Relaxed crystal structures

CdZnBe2O4 (Pc), relaxed in r2SCAN:
{"group": "Pn", "cell": {"a": 6.197, "b": 5.14, "c": 4.9, "beta": 89.83}, "sites": [["Be", "2a", 0.127, 0.8053, 0], ["Be", "2a", 0.3777, 0.3284, 0], ["Cd", "2a", 0.1252, 0.1593, 0.4963], ["Zn", "2a", 0.3796, 0.6587, 0.4959], ["O", "2a", 0.0969, 0.766, 0.3331], ["O", "2a", 0.4233, 0.3138, 0.3305], ["O", "2a", 0.156, 0.1333, 0.9435], ["O", "2a", 0.3322, 0.6303, 0.896]]}

Mg4CdO5 (P21/m), relaxed in r2SCANh:
{"group": "P2_1/m", "cell": {"a": 6.153, "b": 4.335, "c": 9.414, "beta": 109.2}, "sites": [["Cd", "2e", 0.7332, 0.25, 0.8005], ["Mg", "2e", 0.9272, 0.25, 0.2074], ["Mg", "2e", 0.1314, 0.25, 0.5948], ["Mg", "2e", 0.3339, 0.25, -0.0042], ["Mg", "2e", 0.539, 0.25, 0.4016], ["O", "2e", 0.2633, 0.25, 0.1984], ["O", "2e", 0.0911, 0.25, 0.7951], ["O", "2e", 0.8663, 0.25, 0.4033], ["O", "2e", 0.6649, 0.25, 0.0177], ["O", "2e", 0.445, 0.25, 0.5833]]}

Ca3MgCdO5 (Cm), relaxed in r2SCAN:
{"group": "Im", "cell": {"a": 7.32, "b": 4.704, "c": 7.41, "beta": 90.27}, "sites": [["Cd", "2a", 0, 0, 0], ["Mg", "2a", 0.2036, 0, 0.3981], ["Ca", "2a", 0.4047, 0, 0.7961], ["Ca", "2a", 0.6052, 0, 0.1966], ["Ca", "2a", 0.8019, 0, 0.6031], ["O", "2a", 0.486, 0, 0.489], ["O", "2a", 0.9179, 0, 0.3094], ["O", "2a", 0.1125, 0, 0.6763], ["O", "2a", 0.2946, 0, 0.1141], ["O", "2a", 0.7039, 0, 0.8981]]}

Ca7MgCd2O10 (Cm), relaxed in r2SCAN:
{"group": "Cm", "cell": {"a": 10.524, "b": 4.743, "c": 10.562, "beta": 90.38}, "sites": [["Cd", "2a", 0, 0, 0], ["Cd", "2a", 0.5022, 0, 0.5023], ["Mg", "2a", 0.3014, 0, 0.9029], ["Ca", "2a", 0.8017, 0, 0.4039], ["Ca", "2a", 0.6009, 0, 0.8056], ["Ca", "2a", 0.1004, 0, 0.3006], ["Ca", "2a", 0.4011, 0, 0.1976], ["Ca", "2a", 0.9033, 0, 0.7088], ["Ca", "2a", 0.7015, 0, 0.0951], ["Ca", "2a", 0.2037, 0, 0.6054], ["O", "2a", 0.4875, 0, 0.9958], ["O", "2a", 0.002, 0, 0.5046], ["O", "2a", 0.1145, 0, 0.8076], ["O", "2a", 0.6028, 0, 0.2969], ["O", "2a", 0.3962, 0, 0.7175], ["O", "2a", 0.9, 0, 0.2042], ["O", "2a", 0.2055, 0, 0.0899], ["O", "2a", 0.7019, 0, 0.6035], ["O", "2a", 0.8011, 0, 0.9021], ["O", "2a", 0.3011, 0, 0.4024]]}

Ca3MgCdO5 (Cm), relaxed in r2SCAN:
{"group": "Cm", "cell": {"a": 10.983, "b": 3.306, "c": 8.076, "beta": 119.71}, "sites": [["Cd", "2a", 0, 0, 0], ["Mg", "2a", 0.2024, 0, 0.8028], ["Ca", "2a", 0.4043, 0, 0.6129], ["Ca", "2a", 0.5994, 0, 0.4046], ["Ca", "2a", 0.7972, 0, 0.1944], ["O", "2a", 0.3918, 0, 0.0879], ["O", "2a", 0.007, 0, 0.5148], ["O", "2a", 0.6114, 0, 0.8923], ["O", "2a", 0.7928, 0, 0.7112], ["O", "2a", 0.2015, 0, 0.3039]]}

Ca3MgCdO5 (P3m1), relaxed in r2SCAN:
{"group": "P3m1", "cell": {"a": 3.37, "c": 13.777}, "sites": [["O", "1a", 0, 0, 0], ["Mg", "1b", "1/3", "2/3", 0.0691], ["O", "1b", "1/3", "2/3", 0.2029], ["Cd", "1c", "2/3", "1/3", 0.2837], ["O", "1a", 0, 0, 0.3951], ["Ca", "1b", "1/3", "2/3", 0.4797], ["O", "1c", "2/3", "1/3", 0.5944], ["Ca", "1a", 0, 0, 0.6823], ["O", "1b", "1/3", "2/3", 0.7969], ["Ca", "1c", "2/3", "1/3", 0.8849]]}

Ca3MgCdO5 (P1), relaxed in r2SCAN:
{"group": "P1", "cell": {"a": 5.693, "b": 5.727, "c": 8.726, "alpha": 71.14, "beta": 71.26, "gamma": 80.61}, "sites": [["Ca", "1a", 0, 0, 0], ["Ca", "1a", 0.0948, 0.4962, 0.3078], ["Ca", "1a", 0.1971, 0.9946, 0.6131], ["Ca", "1a", 0.396, 0.9985, 0.2029], ["Ca", "1a", 0.4976, 0.4956, 0.5154], ["Ca", "1a", 0.7025, 0.496, 0.0989], ["Mg", "1a", 0.3007, 0.4943, 0.9031], ["Mg", "1a", 0.8949, 0.5021, 0.7122], ["Cd", "1a", 0.5986, 0.9973, 0.8067], ["Cd", "1a", 0.7986, 0.9944, 0.4098], ["O", "1a", 0.0634, 0.2572, 0.1426], ["O", "1a", 0.1369, 0.743, 0.4661], ["O", "1a", 0.228, 0.2733, 0.7608], ["O", "1a", 0.3432, 0.7359, 0.0507], ["O", "1a", 0.4519, 0.2424, 0.359], ["O", "1a", 0.5563, 0.7265, 0.6745], ["O", "1a", 0.6398, 0.2642, 0.9434], ["O", "1a", 0.7444, 0.7479, 0.2537], ["O", "1a", 0.8532, 0.2607, 0.5664], ["O", "1a", 0.9691, 0.722, 0.8519]]}
